Relaxed surfaces of ZnFe5 (P4/mmm)

Miller indices refer to the conventional cell with roughly a = 2.9 Å, c = 8.8 Å. A slab's termination, or an adsorbate's site, needn't be the most stable one. Unless it was free, the lattice is the bulk crystal's, which may come from another functional.

A (001) slab (5 Fe and 1 Zn atoms, net moment 12.7 μB), relaxed in RPBE with the first 3 atoms held:
6
Lattice="2.9405 0 0 0 2.9405 0 0 0 21.2269" pbc="T T F"
Fe 1.47 1.47 5.815
Fe 0 0 7.136
Fe 1.47 1.47 8.594
Fe 0 0 10.004
Fe 1.47 1.47 11.38
Zn 0 0 12.864

A (001) slab with H added as an adsorbate (25 Fe, 1 H and 5 Zn atoms, net moment 63.4 μB), relaxed in RPBE with the first 15 atoms held:
31
Lattice="2.9405 5.8811 0 -5.8811 2.9405 0 0 0 21.2269" pbc="T T F"
Zn 0 0 5.85
Zn -2.941 2.941 5.85
Zn 0 2.941 5.85
Zn -2.941 5.881 5.85
Zn 0 5.881 5.85
Fe -1.47 1.47 7.331
Fe -4.411 4.411 7.331
Fe -1.47 4.411 7.331
Fe 1.47 4.411 7.331
Fe -1.47 7.351 7.331
Fe 0 0 8.703
Fe -2.941 2.941 8.703
Fe 0 2.941 8.703
Fe -2.941 5.881 8.703
Fe 0 5.881 8.703
Fe -1.465 1.465 10.112
Fe -4.416 4.405 10.112
Fe -1.47 4.411 10.105
Fe 1.476 4.416 10.112
Fe -1.476 7.357 10.112
Fe 0 0 11.607
Fe -2.926 2.94 11.568
Fe 0 2.955 11.568
Fe -2.941 5.867 11.568
Fe -0.014 5.881 11.568
Fe -1.496 1.49 12.889
Fe -4.391 4.437 12.889
Fe -1.47 4.411 12.905
Fe 1.45 4.385 12.889
Fe -1.445 7.332 12.889
H 0 0 13.321

A (001) slab with H added as an adsorbate (25 Fe, 1 H and 5 Zn atoms, net moment 63.4 μB), relaxed in RPBE with the first 15 atoms held:
31
Lattice="2.9405 5.8811 0 -5.8811 2.9405 0 0 0 21.2269" pbc="T T F"
Zn 0 0 5.85
Zn -2.941 2.941 5.85
Zn 0 2.941 5.85
Zn -2.941 5.881 5.85
Zn 0 5.881 5.85
Fe -1.47 1.47 7.331
Fe -4.411 4.411 7.331
Fe -1.47 4.411 7.331
Fe 1.47 4.411 7.331
Fe -1.47 7.351 7.331
Fe 0 0 8.703
Fe -2.941 2.941 8.703
Fe 0 2.941 8.703
Fe -2.941 5.881 8.703
Fe 0 5.881 8.703
Fe -1.462 1.46 10.111
Fe -4.416 4.406 10.112
Fe -1.469 4.415 10.104
Fe 1.477 4.417 10.116
Fe -1.475 7.356 10.113
Fe -2.919 2.942 11.558
Fe -0.005 2.95 11.566
Fe -2.944 5.868 11.569
Fe -0.011 5.884 11.57
Fe 2.934 5.879 11.617
Fe -1.507 1.5 12.892
Fe -4.38 4.425 12.887
Fe -1.472 4.421 12.905
Fe 1.429 4.367 12.892
Fe -1.438 7.34 12.888
H -5.562 2.943 13.321

A (001) slab with H added as an adsorbate (25 Fe, 1 H and 5 Zn atoms, net moment 63 μB), relaxed in RPBE with the first 15 atoms held:
31
Lattice="2.9405 5.8811 0 -5.8811 2.9405 0 0 0 21.2269" pbc="T T F"
Zn 0 0 5.85
Zn -2.941 2.941 5.85
Zn 0 2.941 5.85
Zn -2.941 5.881 5.85
Zn 0 5.881 5.85
Fe -1.47 1.47 7.331
Fe -4.411 4.411 7.331
Fe -1.47 4.411 7.331
Fe 1.47 4.411 7.331
Fe -1.47 7.351 7.331
Fe 0 0 8.703
Fe -2.941 2.941 8.703
Fe 0 2.941 8.703
Fe -2.941 5.881 8.703
Fe 0 5.881 8.703
Fe -1.476 1.461 10.117
Fe -4.413 4.407 10.118
Fe -1.47 4.411 10.106
Fe 1.472 4.415 10.118
Fe -1.464 7.361 10.117
Fe -0.018 2.937 11.546
Fe -2.923 5.884 11.546
Fe 0 0 11.581
Fe -2.944 2.955 11.575
Fe 0.004 5.866 11.575
Fe -1.478 1.442 12.88
Fe 1.478 4.287 12.945
Fe -1.47 4.411 12.884
Fe -4.419 4.535 12.945
Fe -1.463 7.379 12.88
H 1.47 2.941 14.021

A (001) slab with N added as an adsorbate (25 Fe, 1 N and 5 Zn atoms, net moment 61.3 μB), relaxed in RPBE with the first 15 atoms held:
31
Lattice="2.9405 5.8811 0 -5.8811 2.9405 0 0 0 21.2269" pbc="T T F"
Zn 0 0 5.85
Zn -2.941 2.941 5.85
Zn 0 2.941 5.85
Zn -2.941 5.881 5.85
Zn 0 5.881 5.85
Fe -1.47 1.47 7.331
Fe -4.411 4.411 7.331
Fe -1.47 4.411 7.331
Fe 1.47 4.411 7.331
Fe -1.47 7.351 7.331
Fe 0 0 8.703
Fe -2.941 2.941 8.703
Fe 0 2.941 8.703
Fe -2.941 5.881 8.703
Fe 0 5.881 8.703
Fe -1.481 1.484 10.108
Fe -4.397 4.422 10.108
Fe -1.47 4.411 10.129
Fe 1.456 4.4 10.108
Fe -1.459 7.337 10.108
Fe 0 0 11.381
Fe -2.915 2.927 11.593
Fe 0.014 2.966 11.593
Fe -2.954 5.855 11.593
Fe -0.026 5.895 11.593
Fe -1.392 1.37 12.919
Fe -4.511 4.333 12.919
Fe -1.47 4.411 12.926
Fe 1.57 4.489 12.919
Fe -1.548 7.451 12.919
N 0 0 13.313

A (001) slab (25 Fe and 5 Zn atoms, net moment 63.7 μB), relaxed in RPBE with the first 15 atoms held:
30
Lattice="2.9405 5.8811 0 -5.8811 2.9405 0 0 0 21.2269" pbc="T T F"
Zn 0 0 5.85
Zn -2.941 2.941 5.85
Zn 0 2.941 5.85
Zn -2.941 5.881 5.85
Zn 0 5.881 5.85
Fe -1.47 1.47 7.331
Fe -4.411 4.411 7.331
Fe -1.47 4.411 7.331
Fe 1.47 4.411 7.331
Fe -1.47 7.351 7.331
Fe 0 0 8.703
Fe -2.941 2.941 8.703
Fe 0 2.941 8.703
Fe -2.941 5.881 8.703
Fe 0 5.881 8.703
Fe -1.471 1.471 10.115
Fe -4.411 4.411 10.115
Fe -1.47 4.411 10.115
Fe 1.47 4.411 10.115
Fe -1.47 7.351 10.115
Fe 0 0 11.576
Fe -2.94 2.941 11.576
Fe 0 2.941 11.576
Fe -2.94 5.881 11.576
Fe 0 5.881 11.576
Fe -1.471 1.47 12.894
Fe -4.411 4.411 12.894
Fe -1.47 4.411 12.895
Fe 1.471 4.411 12.894
Fe -1.47 7.352 12.894
